Relaxed structures from a DFT study of an adlayer of atomic N on Ir(211)

They can include metastable forms and reference structures, such as a clean host or a free molecule. Learned potentials proposed many of the starting structures, and made any amorphous part.

A slab (Ir72N12), relaxed in rev-vdW-DF2 with the first 36 atoms held:
84
Lattice="10.5678 0 0 -2.1136 10.3543 0 0 0 25" pbc="T T F"
Ir 9.511 0.863 6
Ir 7.397 2.589 6
Ir 5.284 4.314 6
Ir 3.17 6.04 6
Ir 1.057 7.766 6
Ir -1.057 9.492 6
Ir 3.523 0 6.788
Ir 1.409 1.726 6.788
Ir -0.705 3.451 6.788
Ir 7.75 5.177 6.788
Ir 5.636 6.903 6.788
Ir 3.523 8.629 6.788
Ir 5.988 0.863 7.575
Ir 3.875 2.589 7.575
Ir 1.761 4.314 7.575
Ir -0.352 6.04 7.575
Ir 8.102 7.766 7.575
Ir 5.988 9.492 7.575
Ir 0 0 8.363
Ir 8.454 1.726 8.363
Ir 6.341 3.451 8.363
Ir 4.227 5.177 8.363
Ir 2.114 6.903 8.363
Ir 0 8.629 8.363
Ir 2.466 0.863 9.151
Ir 0.352 2.589 9.151
Ir 8.806 4.314 9.151
Ir 6.693 6.04 9.151
Ir 4.579 7.766 9.151
Ir 2.466 9.492 9.151
Ir 7.045 0 9.938
Ir 4.932 1.726 9.938
Ir 2.818 3.451 9.938
Ir 0.705 5.177 9.938
Ir -1.409 6.903 9.938
Ir 7.045 8.629 9.938
Ir 9.506 0.85 10.697
Ir 7.4 2.591 10.706
Ir 5.272 4.307 10.697
Ir 3.165 6.027 10.697
Ir 1.059 7.769 10.706
Ir -1.069 9.484 10.697
Ir 3.512 0 11.454
Ir 1.396 1.71 11.516
Ir -0.702 3.441 11.453
Ir 7.739 5.177 11.454
Ir 5.623 6.887 11.516
Ir 3.525 8.618 11.454
Ir 3.885 2.584 12.244
Ir 1.755 4.323 12.244
Ir 8.112 7.761 12.244
Ir 5.982 9.501 12.244
Ir 5.969 0.839 12.306
Ir -0.372 6.016 12.307
Ir 8.422 1.653 13.08
Ir 6.276 3.406 13.08
Ir 2.082 6.83 13.08
Ir -0.065 8.583 13.08
Ir 0.037 0.046 13.164
Ir 4.265 5.223 13.164
Ir 2.475 0.904 13.896
Ir 0.39 2.605 13.896
Ir 8.771 4.27 13.896
Ir 6.702 6.08 13.896
Ir 4.618 7.783 13.896
Ir 2.43 9.447 13.896
N 9.157 2.509 14.677
N 6.968 4.297 14.678
N 2.817 7.686 14.678
N 0.626 9.474 14.677
Ir 7.045 0.048 14.78
Ir 4.979 1.735 14.78
Ir 2.889 3.538 14.764
Ir 0.705 5.225 14.78
Ir -1.362 6.913 14.78
Ir 7.115 8.714 14.764
N 4.032 4.937 15.035
N 8.258 10.114 15.034
N 3.228 1.749 15.563
N 1.068 3.513 15.563
N 7.456 6.926 15.563
N 5.295 8.69 15.563
N 6.431 1.405 15.868
N 0.091 6.583 15.868

A slab (Ir72N15), relaxed in rev-vdW-DF2 with the first 36 atoms held:
87
Lattice="10.5678 0 0 -2.1136 10.3543 0 0 0 25" pbc="T T F"
Ir 9.511 0.863 6
Ir 7.397 2.589 6
Ir 5.284 4.314 6
Ir 3.17 6.04 6
Ir 1.057 7.766 6
Ir -1.057 9.492 6
Ir 3.523 0 6.788
Ir 1.409 1.726 6.788
Ir -0.705 3.451 6.788
Ir 7.75 5.177 6.788
Ir 5.636 6.903 6.788
Ir 3.523 8.629 6.788
Ir 5.988 0.863 7.575
Ir 3.875 2.589 7.575
Ir 1.761 4.314 7.575
Ir -0.352 6.04 7.575
Ir 8.102 7.766 7.575
Ir 5.988 9.492 7.575
Ir 0 0 8.363
Ir 8.454 1.726 8.363
Ir 6.341 3.451 8.363
Ir 4.227 5.177 8.363
Ir 2.114 6.903 8.363
Ir 0 8.629 8.363
Ir 2.466 0.863 9.151
Ir 0.352 2.589 9.151
Ir 8.806 4.314 9.151
Ir 6.693 6.04 9.151
Ir 4.579 7.766 9.151
Ir 2.466 9.492 9.151
Ir 7.045 0 9.938
Ir 4.932 1.726 9.938
Ir 2.818 3.451 9.938
Ir 0.705 5.177 9.938
Ir -1.409 6.903 9.938
Ir 7.045 8.629 9.938
Ir 9.503 0.865 10.699
Ir 5.294 4.312 10.713
Ir 3.165 6.033 10.7
Ir 1.048 7.754 10.695
Ir -1.066 9.493 10.693
Ir 7.397 2.576 10.756
Ir 1.408 1.726 11.507
Ir 9.843 3.429 11.542
Ir 7.744 5.166 11.51
Ir 5.636 6.885 11.486
Ir 3.522 8.628 11.469
Ir 1.392 10.343 11.476
Ir 5.959 0.795 12.233
Ir 1.778 4.313 12.191
Ir -0.348 6.04 12.193
Ir 3.891 2.565 12.285
Ir 8.073 7.802 12.251
Ir 5.954 9.47 12.261
Ir 4.219 5.13 13.048
Ir -0.105 8.562 13.045
Ir 0.008 0.015 13.051
Ir 2.054 6.809 13.055
Ir 8.403 1.718 13.213
Ir 6.365 3.576 13.246
Ir 2.512 0.79 13.93
Ir 4.567 7.795 13.917
Ir 6.939 6.201 14.001
Ir 0.814 2.922 14.131
Ir 2.335 9.313 14.106
N 10.089 1.491 14.19
Ir 9.233 4.762 14.161
N 8.021 3.303 14.264
Ir 5.117 1.566 14.57
N 5.12 6.021 14.578
Ir 7.122 8.772 14.716
N 2.743 7.457 14.789
N 0.411 9.348 14.79
N 5.383 3.38 15.057
Ir 3.444 3.636 15.138
N 0.269 4.447 15.175
N 8.418 6.149 15.242
Ir 7.294 0.253 15.319
N 2.172 2.127 15.288
Ir 1.553 5.893 15.528
Ir -0.9 7.714 15.459
N 5.282 0.006 15.637
N 5.379 8.647 15.556
N 8.326 8.883 16.074
N 2.886 4.864 16.37
N 8.002 1.16 16.531
N 0.44 6.999 16.494

A slab (Ir72N15), relaxed in rev-vdW-DF2 with the first 36 atoms held:
87
Lattice="10.5678 0 0 -2.1136 10.3543 0 0 0 25" pbc="T T F"
Ir 9.511 0.863 6
Ir 7.397 2.589 6
Ir 5.284 4.314 6
Ir 3.17 6.04 6
Ir 1.057 7.766 6
Ir -1.057 9.492 6
Ir 3.523 0 6.788
Ir 1.409 1.726 6.788
Ir -0.705 3.451 6.788
Ir 7.75 5.177 6.788
Ir 5.636 6.903 6.788
Ir 3.523 8.629 6.788
Ir 5.988 0.863 7.575
Ir 3.875 2.589 7.575
Ir 1.761 4.314 7.575
Ir -0.352 6.04 7.575
Ir 8.102 7.766 7.575
Ir 5.988 9.492 7.575
Ir 0 0 8.363
Ir 8.454 1.726 8.363
Ir 6.341 3.451 8.363
Ir 4.227 5.177 8.363
Ir 2.114 6.903 8.363
Ir 0 8.629 8.363
Ir 2.466 0.863 9.151
Ir 0.352 2.589 9.151
Ir 8.806 4.314 9.151
Ir 6.693 6.04 9.151
Ir 4.579 7.766 9.151
Ir 2.466 9.492 9.151
Ir 7.045 0 9.938
Ir 4.932 1.726 9.938
Ir 2.818 3.451 9.938
Ir 0.705 5.177 9.938
Ir -1.409 6.903 9.938
Ir 7.045 8.629 9.938
Ir 9.493 0.882 10.713
Ir 7.392 2.579 10.724
Ir 5.291 4.297 10.727
Ir 3.167 6.03 10.706
Ir 1.05 7.756 10.706
Ir -1.05 9.488 10.687
Ir 1.392 1.724 11.475
Ir 9.862 3.443 11.539
Ir 7.75 5.168 11.496
Ir 5.635 6.882 11.498
Ir 3.524 8.624 11.507
Ir 1.408 10.343 11.502
Ir 5.965 0.836 12.242
Ir 1.762 4.296 12.211
Ir -0.335 6.059 12.194
Ir 8.089 7.787 12.202
Ir 5.981 9.478 12.248
Ir 3.841 2.557 12.277
Ir 2.116 6.815 13.045
Ir 8.389 10.307 12.989
Ir 4.193 5.126 13.075
Ir -0.104 8.565 13.072
Ir 8.55 1.758 13.209
Ir 6.32 3.527 13.188
Ir 6.933 6.166 13.878
Ir 2.421 0.913 14.07
Ir 0.52 2.856 14.1
Ir 4.836 7.835 14.104
Ir 2.315 9.318 14.061
N 7.987 3.355 14.181
Ir 9.193 4.814 14.151
Ir 4.933 1.657 14.595
N 5.168 5.984 14.613
Ir 6.955 0.066 14.691
N 0.47 0.812 14.671
N 2.871 7.507 14.747
N 0.438 9.383 14.792
N 0.363 4.532 15.002
N 8.453 6.399 15.05
N 8.509 1.056 15.13
N 2.223 2.58 15.082
N 5.498 3.383 15.093
Ir 3.61 3.847 15.364
N 5.861 8.867 15.412
Ir 1.663 5.959 15.505
Ir 7.603 9.814 15.479
N 5.249 0.033 15.616
Ir -0.9 7.884 15.551
N 0.477 7.015 16.392
N 2.952 5.055 16.538
N 8.595 8.894 16.68

A slab (Ir72N15), relaxed in rev-vdW-DF2 with the first 36 atoms held:
87
Lattice="10.5678 0 0 -2.1136 10.3543 0 0 0 25" pbc="T T F"
Ir 9.511 0.863 6
Ir 7.397 2.589 6
Ir 5.284 4.314 6
Ir 3.17 6.04 6
Ir 1.057 7.766 6
Ir -1.057 9.492 6
Ir 3.523 0 6.788
Ir 1.409 1.726 6.788
Ir -0.705 3.451 6.788
Ir 7.75 5.177 6.788
Ir 5.636 6.903 6.788
Ir 3.523 8.629 6.788
Ir 5.988 0.863 7.575
Ir 3.875 2.589 7.575
Ir 1.761 4.314 7.575
Ir -0.352 6.04 7.575
Ir 8.102 7.766 7.575
Ir 5.988 9.492 7.575
Ir 0 0 8.363
Ir 8.454 1.726 8.363
Ir 6.341 3.451 8.363
Ir 4.227 5.177 8.363
Ir 2.114 6.903 8.363
Ir 0 8.629 8.363
Ir 2.466 0.863 9.151
Ir 0.352 2.589 9.151
Ir 8.806 4.314 9.151
Ir 6.693 6.04 9.151
Ir 4.579 7.766 9.151
Ir 2.466 9.492 9.151
Ir 7.045 0 9.938
Ir 4.932 1.726 9.938
Ir 2.818 3.451 9.938
Ir 0.705 5.177 9.938
Ir -1.409 6.903 9.938
Ir 7.045 8.629 9.938
Ir 9.505 0.868 10.714
Ir 7.387 2.576 10.716
Ir 5.29 4.309 10.714
Ir 3.187 6.017 10.698
Ir 1.069 7.78 10.663
Ir -1.082 9.503 10.697
Ir 3.511 0.007 11.474
Ir 1.397 1.728 11.525
Ir 9.853 3.446 11.519
Ir 7.747 5.166 11.519
Ir 5.641 6.892 11.524
Ir 3.531 8.618 11.474
Ir 1.798 4.29 12.21
Ir -0.374 6.014 12.233
Ir 8.071 7.797 12.21
Ir 5.946 0.811 12.271
Ir 3.88 2.551 12.287
Ir 5.95 9.489 12.286
Ir 2.186 6.827 12.999
Ir -0.089 8.685 12.999
Ir 8.423 1.732 13.136
Ir 6.354 3.422 13.136
Ir 4.213 5.155 13.172
Ir 8.436 10.336 13.171
N 0.327 6.873 13.882
Ir 2.485 0.87 13.986
Ir 4.582 7.785 13.986
Ir 2.366 9.37 14.05
Ir 0.66 2.985 14.12
Ir 9.083 4.653 14.126
Ir 7.019 6.42 14.118
N 10.027 1.49 14.251
N 5.795 4.944 14.251
N 7.884 3.184 14.351
Ir 7.058 0.048 14.676
Ir 4.978 1.746 14.676
N 2.762 7.542 14.839
N 0.495 9.392 14.839
N 2.126 2.344 15.194
N 0.159 4.522 15.2
N 8.625 6.238 15.199
N 6.099 7.729 15.193
Ir 1.415 5.985 15.442
Ir -0.762 7.762 15.441
N 5.318 0.04 15.543
Ir 3.352 3.792 15.608
Ir 7.269 9.221 15.612
N 8.236 0.194 16.095
N 4.878 2.929 16.095
N 2.738 5.253 16.494
N -1.744 8.909 16.496

A slab (Ir72N18), relaxed in rev-vdW-DF2 with the first 36 atoms held:
90
Lattice="10.5678 0 0 -2.1136 10.3543 0 0 0 25" pbc="T T F"
Ir 9.511 0.863 6
Ir 7.397 2.589 6
Ir 5.284 4.314 6
Ir 3.17 6.04 6
Ir 1.057 7.766 6
Ir -1.057 9.492 6
Ir 3.523 0 6.788
Ir 1.409 1.726 6.788
Ir -0.705 3.451 6.788
Ir 7.75 5.177 6.788
Ir 5.636 6.903 6.788
Ir 3.523 8.629 6.788
Ir 5.988 0.863 7.575
Ir 3.875 2.589 7.575
Ir 1.761 4.314 7.575
Ir -0.352 6.04 7.575
Ir 8.102 7.766 7.575
Ir 5.988 9.492 7.575
Ir 0 0 8.363
Ir 8.454 1.726 8.363
Ir 6.341 3.451 8.363
Ir 4.227 5.177 8.363
Ir 2.114 6.903 8.363
Ir 0 8.629 8.363
Ir 2.466 0.863 9.151
Ir 0.352 2.589 9.151
Ir 8.806 4.314 9.151
Ir 6.693 6.04 9.151
Ir 4.579 7.766 9.151
Ir 2.466 9.492 9.151
Ir 7.045 0 9.938
Ir 4.932 1.726 9.938
Ir 2.818 3.451 9.938
Ir 0.705 5.177 9.938
Ir -1.409 6.903 9.938
Ir 7.045 8.629 9.938
Ir 9.523 0.863 10.701
Ir 7.39 2.579 10.71
Ir 5.289 4.311 10.703
Ir 3.181 6.019 10.676
Ir 1.06 7.769 10.682
Ir -1.053 9.481 10.73
Ir 3.511 0.001 11.485
Ir 1.379 1.687 11.503
Ir -0.691 3.478 11.473
Ir 7.737 5.172 11.51
Ir 5.63 6.906 11.454
Ir 3.536 8.63 11.454
Ir 8.035 7.741 12.199
Ir 5.985 9.463 12.246
Ir 5.986 0.821 12.317
Ir 3.909 2.637 12.283
Ir 1.781 4.388 12.313
Ir -0.437 6.025 12.369
Ir 2.19 6.942 12.939
Ir 8.453 1.675 13.005
Ir 6.339 3.431 13.038
Ir 4.318 5.278 13.013
Ir -0.064 8.621 13.126
Ir 8.405 10.295 13.295
Ir 2.5 0.87 14.025
Ir 0.42 2.668 14.005
Ir 8.732 4.314 14.102
N -0.36 6.938 14.125
Ir 2.405 9.279 14.1
N 3.831 2.351 14.206
N 5.802 0.411 14.308
N 1.519 4.34 14.266
Ir 6.975 8.254 14.538
N 9.21 2.487 14.639
Ir 4.199 7.401 14.768
N 0.58 9.521 14.841
N 6.78 3.805 14.931
N 2.257 7.337 14.901
N 4.295 5.302 14.986
Ir 6.264 5.647 14.975
N 7.526 10.097 15.004
Ir 7.726 0.251 15.098
N 1.731 2.139 15.355
Ir 5.649 2.186 15.486
Ir 3.032 3.739 15.636
N 5.233 8.729 15.561
N -0.904 4.945 15.728
Ir 0.908 5.947 15.663
Ir 8.876 6.751 15.654
N 7.075 6.952 16.115
N 7.082 1.375 16.402
N 4.429 2.892 16.597
N 2.05 4.953 16.673
N -0.218 7.097 16.734

A slab (Ir72N18), relaxed in rev-vdW-DF2 with the first 36 atoms held:
90
Lattice="10.5678 0 0 -2.1136 10.3543 0 0 0 25" pbc="T T F"
Ir 9.511 0.863 6
Ir 7.397 2.589 6
Ir 5.284 4.314 6
Ir 3.17 6.04 6
Ir 1.057 7.766 6
Ir -1.057 9.492 6
Ir 3.523 0 6.788
Ir 1.409 1.726 6.788
Ir -0.705 3.451 6.788
Ir 7.75 5.177 6.788
Ir 5.636 6.903 6.788
Ir 3.523 8.629 6.788
Ir 5.988 0.863 7.575
Ir 3.875 2.589 7.575
Ir 1.761 4.314 7.575
Ir -0.352 6.04 7.575
Ir 8.102 7.766 7.575
Ir 5.988 9.492 7.575
Ir 0 0 8.363
Ir 8.454 1.726 8.363
Ir 6.341 3.451 8.363
Ir 4.227 5.177 8.363
Ir 2.114 6.903 8.363
Ir 0 8.629 8.363
Ir 2.466 0.863 9.151
Ir 0.352 2.589 9.151
Ir 8.806 4.314 9.151
Ir 6.693 6.04 9.151
Ir 4.579 7.766 9.151
Ir 2.466 9.492 9.151
Ir 7.045 0 9.938
Ir 4.932 1.726 9.938
Ir 2.818 3.451 9.938
Ir 0.705 5.177 9.938
Ir -1.409 6.903 9.938
Ir 7.045 8.629 9.938
Ir 9.519 0.85 10.691
Ir 7.395 2.583 10.682
Ir 5.296 4.305 10.674
Ir 3.17 6.04 10.667
Ir 1.056 7.772 10.671
Ir -1.073 9.478 10.741
Ir 3.506 0.003 11.462
Ir 1.381 1.692 11.487
Ir -0.695 3.466 11.455
Ir 7.745 5.187 11.498
Ir 5.636 6.918 11.481
Ir 3.527 8.632 11.455
Ir 5.977 0.848 12.318
Ir 3.914 2.639 12.29
Ir 1.801 4.365 12.303
Ir -0.404 6.01 12.327
Ir 8.055 7.755 12.278
Ir 5.951 9.468 12.314
Ir 8.466 1.697 12.965
Ir 6.363 3.416 13.016
Ir 4.242 5.188 12.996
Ir 2.16 6.903 12.982
Ir -0.044 8.609 13.081
Ir 8.414 10.341 13.237
Ir 2.523 0.815 14.001
Ir 0.469 2.606 13.962
Ir 8.871 4.314 14.03
Ir 2.443 9.433 13.977
Ir 6.643 5.958 14.144
N -0.143 6.889 14.102
N 3.801 2.342 14.208
Ir 4.552 7.786 14.171
N 1.607 4.258 14.259
N 5.806 0.548 14.357
N 9.246 2.512 14.598
N 4.747 5.891 14.718
N 6.956 4.055 14.774
N 2.619 7.605 14.813
N 0.615 9.452 14.811
Ir 7.736 0.334 15.044
Ir 7.464 8.424 14.998
N 7.575 10.352 14.998
N 1.697 2.024 15.364
Ir 5.705 2.393 15.398
Ir 1.207 5.98 15.385
N 5.506 8.796 15.513
Ir 9.102 6.503 15.587
Ir 3.026 3.561 15.725
N -0.504 4.902 15.762
N 7.187 6.624 15.932
N -1.579 8.325 16.1
N 7.162 1.566 16.266
N 2.328 5.04 16.532
N 4.488 2.909 16.654

A slab (Ir72N18), relaxed in rev-vdW-DF2 with the first 36 atoms held:
90
Lattice="10.5678 0 0 -2.1136 10.3543 0 0 0 25" pbc="T T F"
Ir 9.511 0.863 6
Ir 7.397 2.589 6
Ir 5.284 4.314 6
Ir 3.17 6.04 6
Ir 1.057 7.766 6
Ir -1.057 9.492 6
Ir 3.523 0 6.788
Ir 1.409 1.726 6.788
Ir -0.705 3.451 6.788
Ir 7.75 5.177 6.788
Ir 5.636 6.903 6.788
Ir 3.523 8.629 6.788
Ir 5.988 0.863 7.575
Ir 3.875 2.589 7.575
Ir 1.761 4.314 7.575
Ir -0.352 6.04 7.575
Ir 8.102 7.766 7.575
Ir 5.988 9.492 7.575
Ir 0 0 8.363
Ir 8.454 1.726 8.363
Ir 6.341 3.451 8.363
Ir 4.227 5.177 8.363
Ir 2.114 6.903 8.363
Ir 0 8.629 8.363
Ir 2.466 0.863 9.151
Ir 0.352 2.589 9.151
Ir 8.806 4.314 9.151
Ir 6.693 6.04 9.151
Ir 4.579 7.766 9.151
Ir 2.466 9.492 9.151
Ir 7.045 0 9.938
Ir 4.932 1.726 9.938
Ir 2.818 3.451 9.938
Ir 0.705 5.177 9.938
Ir -1.409 6.903 9.938
Ir 7.045 8.629 9.938
Ir 9.517 0.851 10.693
Ir 7.399 2.578 10.685
Ir 5.29 4.304 10.665
Ir 3.171 6.035 10.666
Ir 1.059 7.768 10.671
Ir -1.072 9.477 10.749
Ir 3.533 8.632 11.449
Ir 3.503 0 11.465
Ir 1.376 1.691 11.494
Ir -0.69 3.466 11.457
Ir 7.742 5.191 11.469
Ir 5.638 6.922 11.48
Ir 5.984 0.84 12.312
Ir 3.901 2.637 12.301
Ir -0.384 6.002 12.323
Ir 8.063 7.75 12.292
Ir 5.965 9.484 12.3
Ir 1.789 4.351 12.363
Ir 8.483 1.701 13
Ir 6.318 3.397 12.996
Ir 4.235 5.177 12.985
Ir 2.181 6.905 12.977
Ir -0.048 8.577 13.095
Ir 10.543 0 13.228
Ir 8.759 4.317 13.853
Ir 2.51 0.8 14
Ir 0.424 2.654 14.012
Ir 2.452 9.44 13.951
Ir 6.662 5.951 14.07
N -0.058 6.809 14.114
Ir 4.601 7.796 14.107
N 3.81 2.311 14.223
N 5.829 0.527 14.358
N 1.594 4.286 14.363
N 9.223 2.618 14.649
N 4.778 5.913 14.68
N 6.907 4.041 14.752
N 2.686 7.633 14.803
N 0.632 9.436 14.799
Ir 7.754 0.264 15.027
Ir 7.515 8.33 14.99
N 7.596 10.278 14.981
N 1.675 2.016 15.332
Ir 5.712 2.343 15.372
Ir 1.439 6.069 15.448
N 5.581 8.717 15.515
Ir 9.261 6.31 15.613
Ir 3.021 3.488 15.806
N 7.334 6.49 15.871
N -1.51 8.206 15.997
N 7.2 1.517 16.219
N 2.699 5.116 16.487
N -0.052 5.456 16.593
N 4.512 2.814 16.666

A slab (Ir72N19), relaxed in rev-vdW-DF2 with the first 36 atoms held:
91
Lattice="10.5678 0 0 -2.1136 10.3543 0 0 0 25" pbc="T T F"
Ir 9.511 0.863 6
Ir 7.397 2.589 6
Ir 5.284 4.314 6
Ir 3.17 6.04 6
Ir 1.057 7.766 6
Ir -1.057 9.492 6
Ir 3.523 0 6.788
Ir 1.409 1.726 6.788
Ir -0.705 3.451 6.788
Ir 7.75 5.177 6.788
Ir 5.636 6.903 6.788
Ir 3.523 8.629 6.788
Ir 5.988 0.863 7.575
Ir 3.875 2.589 7.575
Ir 1.761 4.314 7.575
Ir -0.352 6.04 7.575
Ir 8.102 7.766 7.575
Ir 5.988 9.492 7.575
Ir 0 0 8.363
Ir 8.454 1.726 8.363
Ir 6.341 3.451 8.363
Ir 4.227 5.177 8.363
Ir 2.114 6.903 8.363
Ir 0 8.629 8.363
Ir 2.466 0.863 9.151
Ir 0.352 2.589 9.151
Ir 8.806 4.314 9.151
Ir 6.693 6.04 9.151
Ir 4.579 7.766 9.151
Ir 2.466 9.492 9.151
Ir 7.045 0 9.938
Ir 4.932 1.726 9.938
Ir 2.818 3.451 9.938
Ir 0.705 5.177 9.938
Ir -1.409 6.903 9.938
Ir 7.045 8.629 9.938
Ir 9.525 0.854 10.68
Ir 7.38 2.596 10.666
Ir 5.272 4.314 10.686
Ir 3.186 6.03 10.692
Ir 1.049 7.767 10.687
Ir -1.061 9.484 10.736
Ir 3.536 8.645 11.42
Ir 1.393 1.697 11.492
Ir -0.688 3.452 11.451
Ir 7.757 5.155 11.489
Ir 5.637 6.921 11.541
Ir 1.384 10.346 11.486
Ir 5.979 9.521 12.23
Ir 5.986 0.849 12.313
Ir 3.894 2.624 12.299
Ir 1.773 4.348 12.326
Ir -0.368 5.949 12.311
Ir 8.109 7.698 12.331
Ir 8.443 1.712 12.93
Ir 6.316 3.415 12.999
Ir 2.226 6.954 13.027
Ir 4.204 5.198 13.056
Ir 10.518 0.087 13.161
Ir -0.057 8.631 13.289
N 0.501 6.715 13.934
Ir 4.575 7.906 13.936
Ir 0.32 2.633 13.995
Ir 6.566 5.903 14.035
Ir 2.455 9.535 13.984
Ir 2.456 0.862 14.073
Ir 8.737 4.271 14.109
N 8.881 7.946 14.191
N 5.868 0.642 14.331
N 3.782 2.315 14.251
N 1.421 4.231 14.285
N 9.086 2.402 14.684
N 6.78 4.024 14.794
N 3.961 4.93 14.829
N 2.83 7.734 14.796
Ir 7.005 8.415 14.764
N 0.716 9.542 14.939
N 7.614 10.252 15.024
Ir 7.83 0.555 15.162
N 1.622 2.065 15.416
Ir 5.64 2.401 15.506
N 5.262 9.031 15.451
Ir 8.736 6.623 15.638
Ir 2.881 3.644 15.684
N 9.514 4.868 15.848
Ir 0.785 5.773 15.791
N 6.796 6.696 15.82
N 6.964 1.533 16.481
N -0.247 7.054 16.63
N 4.355 2.913 16.652
N 1.958 4.91 16.842

A slab (Ir72N19), relaxed in rev-vdW-DF2 with the first 36 atoms held:
91
Lattice="10.5678 0 0 -2.1136 10.3543 0 0 0 25" pbc="T T F"
Ir 9.511 0.863 6
Ir 7.397 2.589 6
Ir 5.284 4.314 6
Ir 3.17 6.04 6
Ir 1.057 7.766 6
Ir -1.057 9.492 6
Ir 3.523 0 6.788
Ir 1.409 1.726 6.788
Ir -0.705 3.451 6.788
Ir 7.75 5.177 6.788
Ir 5.636 6.903 6.788
Ir 3.523 8.629 6.788
Ir 5.988 0.863 7.575
Ir 3.875 2.589 7.575
Ir 1.761 4.314 7.575
Ir -0.352 6.04 7.575
Ir 8.102 7.766 7.575
Ir 5.988 9.492 7.575
Ir 0 0 8.363
Ir 8.454 1.726 8.363
Ir 6.341 3.451 8.363
Ir 4.227 5.177 8.363
Ir 2.114 6.903 8.363
Ir 0 8.629 8.363
Ir 2.466 0.863 9.151
Ir 0.352 2.589 9.151
Ir 8.806 4.314 9.151
Ir 6.693 6.04 9.151
Ir 4.579 7.766 9.151
Ir 2.466 9.492 9.151
Ir 7.045 0 9.938
Ir 4.932 1.726 9.938
Ir 2.818 3.451 9.938
Ir 0.705 5.177 9.938
Ir -1.409 6.903 9.938
Ir 7.045 8.629 9.938
Ir 9.523 0.852 10.683
Ir 7.39 2.594 10.667
Ir 5.292 4.31 10.672
Ir 3.162 6.043 10.677
Ir 1.042 7.774 10.688
Ir -1.063 9.475 10.764
Ir 3.523 8.638 11.43
Ir 1.389 1.69 11.485
Ir -0.689 3.462 11.459
Ir 7.763 5.183 11.511
Ir 5.627 6.913 11.479
Ir 1.383 10.34 11.479
Ir 8.058 7.749 12.25
Ir 5.985 0.859 12.294
Ir 3.908 2.641 12.286
Ir 1.802 4.356 12.331
Ir -0.382 5.992 12.324
Ir 5.964 9.477 12.284
Ir 8.444 1.695 12.93
Ir 6.336 3.421 12.999
Ir 4.228 5.204 13.004
Ir 2.185 6.93 13.028
Ir 10.516 0.054 13.155
Ir -0.159 8.575 13.366
Ir 2.493 9.508 13.922
Ir 2.507 0.851 14.037
Ir 0.41 2.631 13.97
Ir 8.813 4.303 13.975
N 0.469 6.704 13.969
Ir 4.589 7.814 14.078
N 3.795 2.36 14.221
Ir 6.592 5.879 14.218
N 5.845 0.613 14.325
N 1.549 4.22 14.295
N 9.18 2.477 14.597
N 4.673 5.878 14.747
N 6.902 3.991 14.793
N 2.752 7.737 14.795
Ir 7.246 8.365 14.808
N -1.392 8.255 14.898
N 0.813 9.582 14.937
N 7.566 10.3 14.96
Ir 7.768 0.44 15.076
N 1.646 2.016 15.409
Ir 5.679 2.419 15.401
N 5.385 8.919 15.473
Ir 2.913 3.561 15.749
N -0.988 4.937 15.668
Ir 0.88 5.744 15.804
N 6.961 6.739 15.994
Ir 8.926 6.723 15.997
N 7.067 1.532 16.37
N 4.418 2.914 16.604
N 2.157 4.912 16.779
N -0.153 6.74 17.079

A slab (Ir72N19), relaxed in rev-vdW-DF2 with the first 36 atoms held:
91
Lattice="10.5678 0 0 -2.1136 10.3543 0 0 0 25" pbc="T T F"
Ir 9.511 0.863 6
Ir 7.397 2.589 6
Ir 5.284 4.314 6
Ir 3.17 6.04 6
Ir 1.057 7.766 6
Ir -1.057 9.492 6
Ir 3.523 0 6.788
Ir 1.409 1.726 6.788
Ir -0.705 3.451 6.788
Ir 7.75 5.177 6.788
Ir 5.636 6.903 6.788
Ir 3.523 8.629 6.788
Ir 5.988 0.863 7.575
Ir 3.875 2.589 7.575
Ir 1.761 4.314 7.575
Ir -0.352 6.04 7.575
Ir 8.102 7.766 7.575
Ir 5.988 9.492 7.575
Ir 0 0 8.363
Ir 8.454 1.726 8.363
Ir 6.341 3.451 8.363
Ir 4.227 5.177 8.363
Ir 2.114 6.903 8.363
Ir 0 8.629 8.363
Ir 2.466 0.863 9.151
Ir 0.352 2.589 9.151
Ir 8.806 4.314 9.151
Ir 6.693 6.04 9.151
Ir 4.579 7.766 9.151
Ir 2.466 9.492 9.151
Ir 7.045 0 9.938
Ir 4.932 1.726 9.938
Ir 2.818 3.451 9.938
Ir 0.705 5.177 9.938
Ir -1.409 6.903 9.938
Ir 7.045 8.629 9.938
Ir 9.53 0.853 10.674
Ir 7.393 2.6 10.663
Ir 5.284 4.313 10.675
Ir 3.161 6.039 10.698
Ir 1.045 7.774 10.681
Ir -1.059 9.472 10.787
Ir 3.511 8.633 11.426
Ir 1.397 1.691 11.483
Ir -0.694 3.47 11.459
Ir 7.763 5.183 11.509
Ir 5.638 6.885 11.46
Ir 1.386 10.335 11.485
Ir 3.921 2.626 12.229
Ir 6.01 0.876 12.306
Ir 1.769 4.354 12.296
Ir 8.073 7.735 12.282
Ir 6.002 9.489 12.257
Ir -0.404 6.003 12.365
Ir 8.476 1.722 12.913
Ir 6.323 3.43 13.006
Ir 2.101 6.938 13.025
Ir 4.17 5.12 13.081
Ir 10.555 0.022 13.185
Ir -0.132 8.554 13.51
Ir 4.512 7.693 13.899
Ir 2.543 9.546 13.935
Ir 0.383 2.646 13.977
Ir 8.773 4.314 14.022
N 0.451 6.666 14.039
Ir 2.493 0.854 14.061
N 3.78 2.326 14.132
Ir 6.597 5.987 14.182
N 5.933 0.648 14.345
N 1.486 4.24 14.262
N 5.734 9.141 14.284
N 9.141 2.437 14.653
N 6.887 4.056 14.76
N 4.694 5.911 14.779
N 2.771 7.777 14.776
Ir 7.502 8.414 14.922
N 0.91 9.658 15.005
N 9.823 0.014 15.055
Ir 7.953 0.6 15.151
N -1.147 8.336 15.249
N 1.729 2.128 15.39
Ir 5.829 2.372 15.504
Ir 3.094 3.706 15.462
N 9.475 5.066 15.635
Ir 0.817 5.745 15.921
N 7.022 6.826 15.962
Ir 9.003 6.839 16.303
N 4.557 3.134 16.498
N 2.341 5.086 16.523
N 7.018 1.386 16.552
N -0.092 6.432 17.404
